Relaxed structures: P-3m1 PtTe2(0001) on I-42d AgAlSe2(101)

8 cells of PtTe2(0001) on 3 of AgAlSe2(101), with [1-100] along [11-1]; the film is strained by +2.0% and −3.7% in the plane and +1.9% along its normal. The learned potential PET-MAD placed the film on the substrate, for up to three pairs of terminations. DFT then relaxed up to 6 Å on each side of the interface, with the rest of the substrate held and the rest of the film rigid, and the same atoms of each slab alone.

The interface (24 Ag, 24 Al, 24 Pt, 48 Se and 48 Te atoms), relaxed in r2SCAN+rVV10:
168
Lattice="-2.9881 6.2045 0 -14.9403 -6.2045 0 0 0 50.4" pbc="T T F"
Se -16.347 0.529 7.2
Se -10.371 0.529 7.2
Se -4.395 0.529 7.2
Se -13.283 -1.838 8.024
Se -7.307 -1.838 8.024
Se -4.319 4.367 8.024
Al -12.325 -3.951 8.309
Al -9.337 2.254 8.309
Al -3.361 2.254 8.309
Al -11.924 -0.061 8.861
Al -5.948 -0.061 8.861
Al -2.96 6.144 8.861
Se -13.302 1.885 9.447
Se -7.326 1.885 9.447
Se -1.349 1.885 9.447
Ag -14.767 -2.226 10.153
Ag -8.791 -2.226 10.153
Ag -5.803 3.979 10.153
Se -16.661 -0.514 10.88
Se -10.685 -0.514 10.88
Se -4.709 -0.514 10.88
Ag -11.941 -4.8 11.467
Ag -8.952 1.404 11.467
Ag -2.976 1.404 11.467
Se -13.446 -2.797 12.37
Se -7.47 -2.797 12.37
Se -4.482 3.408 12.37
Al -11.952 -0.991 12.834
Al -5.976 -0.991 12.834
Al -2.988 5.214 12.834
Se -13.228 0.92 13.489
Se -7.252 0.92 13.489
Se -1.276 0.92 13.489
Al -14.94 -3.373 14.143
Al -8.964 -3.373 14.143
Al -5.976 2.831 14.143
Se -16.434 -1.567 14.607
Se -10.458 -1.567 14.607
Se -4.482 -1.567 14.607
Ag -14.94 0.448 15.453
Ag -8.964 0.448 15.453
Ag -2.988 0.448 15.453
Se -13.664 -3.845 16.107
Se -10.676 2.359 16.107
Se -4.7 2.359 16.107
Ag -11.952 -1.934 16.762
Ag -5.976 -1.934 16.762
Ag -2.988 4.27 16.762
Se -13.446 0.081 17.608
Se -7.47 0.082 17.608
Se -1.494 0.081 17.608
Al -14.94 -4.317 18.071
Al -11.952 1.887 18.071
Al -5.976 1.887 18.071
Se -16.216 -2.406 18.726
Se -10.24 -2.406 18.726
Se -7.252 3.798 18.726
Al -14.94 -0.495 19.381
Al -8.964 -0.495 19.381
Al -2.988 -0.495 19.381
Se -13.446 -4.894 19.844
Se -10.458 1.311 19.844
Se -4.482 1.311 19.844
Ag -11.952 -2.878 20.69
Ag -8.964 3.326 20.69
Ag -2.988 3.326 20.69
Se -13.664 -0.967 21.345
Se -7.688 -0.967 21.345
Se -4.7 5.237 21.345
Ag -14.923 -5.286 22.022
Ag -11.916 0.885 22.003
Ag -5.939 0.893 22.02
Se -10.408 -3.266 22.779
Se -7.452 2.916 22.831
Se -1.485 2.956 22.821
Al -14.938 -1.457 23.301
Al -8.942 -1.478 23.318
Al -5.962 4.707 23.312
Se -10.221 0.446 23.947
Se -16.147 0.505 23.938
Se -4.221 0.446 23.963
Al -11.849 -3.774 24.603
Al -8.921 2.354 24.643
Al -2.909 2.352 24.647
Se -13.352 -1.929 25.024
Se -7.384 -1.973 25.068
Se -4.414 4.204 25.08
Ag -0.212 0.38 25.519
Ag -12.24 0.461 25.558
Ag -6.229 0.453 25.561
Se -10.964 -4.231 26.703
Se -8.121 1.696 26.749
Se -1.974 1.779 26.703
Ag -6.063 3.218 26.748
Ag -14.724 -3.123 26.791
Ag -8.595 -3.244 26.975
Te -10.908 -1.884 29.497
Te -7.143 -0.355 29.472
Te -3.475 1.203 29.545
Te -10.576 2.038 29.456
Te -6.707 3.584 29.514
Te -3.052 5.093 29.487
Te -14.576 -3.416 29.559
Te -14.238 0.358 29.574
Pt -13.58 -5.521 30.927
Pt -9.867 -3.948 30.909
Pt -6.137 -2.384 30.876
Pt -2.373 -0.827 30.945
Pt -9.488 -0.068 30.855
Pt -5.765 1.48 30.93
Pt -2.025 3.037 30.898
Pt -13.199 -1.631 31.003
Te -8.464 -2.099 32.223
Te -12.168 -3.714 32.325
Te -15.564 -1.358 32.298
Te -4.729 -0.574 32.261
Te -11.787 0.223 32.275
Te -0.98 1.002 32.296
Te -8.119 1.76 32.266
Te -4.344 3.3 32.277
Te -14.385 -3.461 34.952
Te -10.65 -1.91 34.952
Te -6.915 -0.359 34.952
Te -14.012 0.417 34.952
Te -3.18 1.192 34.952
Te -10.277 1.968 34.952
Te -6.542 3.519 34.952
Te -2.807 5.07 34.952
Pt -13.361 -5.526 36.34
Pt -9.625 -3.974 36.34
Pt -5.89 -2.423 36.34
Pt -12.987 -1.648 36.34
Pt -2.155 -0.872 36.34
Pt -9.252 -0.097 36.34
Pt -5.517 1.454 36.34
Pt -1.782 3.006 36.34
Te -11.961 -3.713 37.727
Te -8.226 -2.162 37.727
Te -15.323 -1.387 37.727
Te -4.491 -0.611 37.727
Te -11.588 0.164 37.727
Te -0.756 0.94 37.727
Te -7.853 1.716 37.727
Te -4.118 3.267 37.727
Te -14.196 -3.45 40.411
Te -10.461 -1.899 40.411
Te -6.726 -0.347 40.411
Te -13.823 0.428 40.411
Te -2.991 1.204 40.411
Te -10.088 1.979 40.411
Te -6.352 3.53 40.411
Te -2.617 5.082 40.411
Pt -12.788 -1.638 41.793
Pt -9.053 -0.087 41.793
Pt -16.15 0.689 41.793
Pt -5.318 1.464 41.793
Pt -12.415 2.24 41.793
Pt -1.583 3.015 41.793
Pt -8.68 3.791 41.793
Pt -4.944 5.342 41.793
Te -11.752 -3.701 43.196
Te -8.017 -2.15 43.196
Te -15.113 -1.375 43.196
Te -4.282 -0.599 43.196
Te -11.378 0.177 43.196
Te -0.546 0.952 43.196
Te -7.643 1.728 43.196
Te -3.908 3.279 43.196

The strained slab of P-3m1 PtTe2(0001) alone (24 Pt and 48 Te atoms), relaxed in r2SCAN+rVV10:
72
Lattice="-2.9881 6.2045 0 -14.9403 -6.2045 0 0 0 26.88" pbc="T T F"
Te -14.626 -3.425 6.603
Te -10.891 -1.873 6.602
Te -7.156 -0.322 6.601
Te -14.253 0.453 6.603
Te -3.421 1.229 6.603
Te -10.517 2.004 6.604
Te -6.782 3.555 6.603
Te -3.047 5.107 6.602
Pt -13.596 -5.483 8.006
Pt -9.861 -3.931 8.006
Pt -6.126 -2.379 8.006
Pt -13.222 -1.605 8.006
Pt -2.391 -0.829 8.006
Pt -9.487 -0.055 8.006
Pt -5.753 1.497 8.006
Pt -2.017 3.049 8.006
Te -12.194 -3.656 9.365
Te -8.459 -2.106 9.366
Te -15.555 -1.329 9.365
Te -4.723 -0.554 9.366
Te -11.82 0.222 9.365
Te -0.989 0.998 9.365
Te -8.086 1.773 9.365
Te -4.351 3.324 9.365
Te -14.406 -3.413 12.056
Te -10.671 -1.862 12.056
Te -6.936 -0.311 12.056
Te -14.033 0.465 12.056
Te -3.201 1.24 12.056
Te -10.297 2.016 12.056
Te -6.562 3.567 12.056
Te -2.827 5.118 12.056
Pt -13.381 -5.477 13.443
Pt -9.646 -3.926 13.443
Pt -5.911 -2.375 13.443
Pt -13.008 -1.599 13.443
Pt -2.176 -0.824 13.443
Pt -9.273 -0.048 13.443
Pt -5.538 1.503 13.443
Pt -1.802 3.054 13.443
Te -11.982 -3.665 14.831
Te -8.247 -2.114 14.831
Te -15.344 -1.338 14.831
Te -4.512 -0.563 14.831
Te -11.609 0.213 14.831
Te -0.777 0.988 14.831
Te -7.874 1.764 14.831
Te -4.138 3.315 14.831
Te -14.217 -3.401 17.514
Te -10.482 -1.85 17.514
Te -6.747 -0.299 17.514
Te -13.843 0.477 17.514
Te -3.011 1.252 17.514
Te -10.108 2.028 17.514
Te -6.373 3.579 17.514
Te -2.638 5.13 17.514
Pt -13.182 -5.467 18.897
Pt -9.447 -3.916 18.897
Pt -5.712 -2.365 18.897
Pt -12.809 -1.589 18.897
Pt -1.977 -0.814 18.897
Pt -9.074 -0.038 18.897
Pt -5.339 1.513 18.897
Pt -1.604 3.064 18.897
Te -11.772 -3.653 20.299
Te -8.037 -2.102 20.299
Te -15.134 -1.326 20.299
Te -4.302 -0.55 20.299
Te -11.399 0.225 20.299
Te -0.567 1.001 20.299
Te -7.664 1.776 20.299
Te -3.929 3.327 20.299

The interface (24 Ag, 24 Al, 24 Pt, 48 Se and 48 Te atoms), relaxed in r2SCAN+rVV10:
168
Lattice="-2.9881 6.2045 0 -14.9403 -6.2045 0 0 0 50.4" pbc="T T F"
Se -11.072 -3.287 7.314
Se -8.084 2.917 7.314
Se -2.108 2.917 7.314
Ag -15.182 -4.767 7.91
Ag -12.193 1.438 7.91
Ag -6.217 1.438 7.91
Ag -15.274 -2.007 8.687
Ag -9.298 -2.007 8.687
Ag -6.31 4.197 8.687
Se -16.297 0.427 9.175
Se -10.321 0.427 9.175
Se -4.345 0.427 9.175
Al -11.871 -3.825 9.458
Al -8.883 2.38 9.458
Al -2.907 2.38 9.458
Se -13.204 -1.959 10.237
Se -7.228 -1.959 10.237
Se -4.24 4.245 10.237
Al -11.952 -0.018 10.882
Al -5.976 -0.018 10.882
Al -2.987 6.187 10.882
Se -13.454 1.778 11.337
Se -7.478 1.777 11.337
Se -1.502 1.778 11.337
Ag -14.94 -2.43 12.182
Ag -8.964 -2.43 12.182
Ag -5.976 3.775 12.182
Se -16.652 -0.519 12.837
Se -10.676 -0.519 12.837
Se -4.7 -0.519 12.837
Ag -11.952 -4.812 13.492
Ag -8.964 1.392 13.492
Ag -2.988 1.392 13.492
Se -13.446 -2.797 14.337
Se -7.47 -2.797 14.337
Se -4.482 3.408 14.337
Al -11.952 -0.991 14.801
Al -5.976 -0.991 14.801
Al -2.988 5.214 14.801
Se -13.228 0.92 15.456
Se -7.252 0.92 15.456
Se -1.276 0.92 15.456
Al -14.94 -3.373 16.11
Al -8.964 -3.373 16.11
Al -5.976 2.831 16.11
Se -16.434 -1.567 16.574
Se -10.458 -1.567 16.574
Se -4.482 -1.567 16.574
Ag -14.94 0.448 17.42
Ag -8.964 0.448 17.42
Ag -2.988 0.448 17.42
Se -13.664 -3.845 18.075
Se -10.676 2.359 18.075
Se -4.7 2.359 18.075
Ag -11.952 -1.934 18.729
Ag -5.976 -1.934 18.729
Ag -2.988 4.27 18.729
Se -13.446 0.081 19.575
Se -7.47 0.082 19.575
Se -1.494 0.081 19.575
Al -14.94 -4.317 20.039
Al -11.952 1.887 20.039
Al -5.976 1.887 20.039
Se -16.216 -2.406 20.693
Se -10.24 -2.406 20.693
Se -7.252 3.798 20.693
Al -14.94 -0.495 21.348
Al -8.964 -0.495 21.348
Al -2.988 -0.495 21.348
Se -13.446 -4.894 21.812
Se -10.458 1.311 21.812
Se -4.482 1.311 21.812
Ag -11.867 -2.931 22.748
Ag -8.894 3.261 22.773
Ag -2.866 3.267 22.805
Se -13.677 -1.055 23.29
Se -7.705 -1.017 23.257
Se -4.65 5.238 23.267
Ag -5.779 0.633 23.973
Ag -11.86 0.726 23.985
Ag -14.726 -5.433 24.077
Se -7.195 2.805 24.714
Se -10.31 -3.401 24.845
Se -1.384 2.758 24.973
Al -8.996 -1.413 25.233
Al -5.967 4.849 25.216
Al -14.862 -1.555 25.32
Al -9.297 2.534 25.654
Se -16.177 0.257 26.149
Se -10.26 0.443 26.075
Se -4.358 0.354 26.127
Al -11.904 -3.987 26.537
Al -3.179 2.382 26.525
Se -7.195 -1.802 26.694
Se -13.056 -1.944 26.834
Se -4.452 4.31 26.93
Te -14.277 1.486 29.261
Te -14.74 -2.484 29.381
Te -7.229 0.585 29.436
Te -3.354 2.136 29.357
Te -6.873 4.434 29.403
Te -3.073 6.062 29.4
Te -10.86 -0.939 29.462
Te -10.542 2.84 29.522
Pt -13.639 -4.521 30.75
Pt -13.244 -0.69 30.72
Pt -9.892 -3.009 30.839
Pt -6.169 -1.479 30.847
Pt -2.414 0.067 30.759
Pt -5.82 2.41 30.786
Pt -2.071 3.993 30.817
Pt -9.51 0.838 30.935
Te -12.249 -2.706 32.147
Te -15.586 -0.381 32.105
Te -4.751 0.366 32.142
Te -1.012 1.917 32.115
Te -11.889 1.103 32.183
Te -8.105 2.696 32.207
Te -4.436 4.24 32.174
Te -8.482 -1.245 32.267
Te -14.434 -2.535 34.851
Te -10.699 -0.983 34.851
Te -17.795 -0.208 34.851
Te -6.964 0.568 34.851
Te -14.06 1.343 34.851
Te -3.228 2.119 34.851
Te -10.325 2.894 34.851
Te -6.59 4.446 34.851
Pt -13.409 -4.599 36.239
Pt -9.674 -3.048 36.239
Pt -16.77 -2.272 36.239
Pt -5.939 -1.497 36.239
Pt -13.035 -0.721 36.239
Pt -2.204 0.055 36.239
Pt -9.3 0.83 36.239
Pt -5.565 2.381 36.239
Te -15.745 -4.338 37.627
Te -12.01 -2.787 37.627
Te -8.275 -1.235 37.627
Te -15.371 -0.46 37.627
Te -4.54 0.316 37.627
Te -11.636 1.091 37.627
Te -7.901 2.642 37.627
Te -4.166 4.194 37.627
Te -14.245 -2.523 40.31
Te -10.509 -0.972 40.31
Te -17.606 -0.196 40.31
Te -6.774 0.579 40.31
Te -13.871 1.355 40.31
Te -3.039 2.131 40.31
Te -10.136 2.906 40.31
Te -6.401 4.457 40.31
Pt -13.21 -4.589 41.693
Pt -9.475 -3.038 41.693
Pt -16.572 -2.262 41.693
Pt -5.74 -1.487 41.693
Pt -12.837 -0.711 41.693
Pt -2.005 0.064 41.693
Pt -9.101 0.84 41.693
Pt -5.366 2.391 41.693
Te -15.535 -4.325 43.095
Te -11.8 -2.774 43.095
Te -8.065 -1.223 43.095
Te -15.162 -0.448 43.095
Te -4.33 0.328 43.095
Te -11.427 1.104 43.095
Te -7.691 2.655 43.095
Te -3.956 4.206 43.095
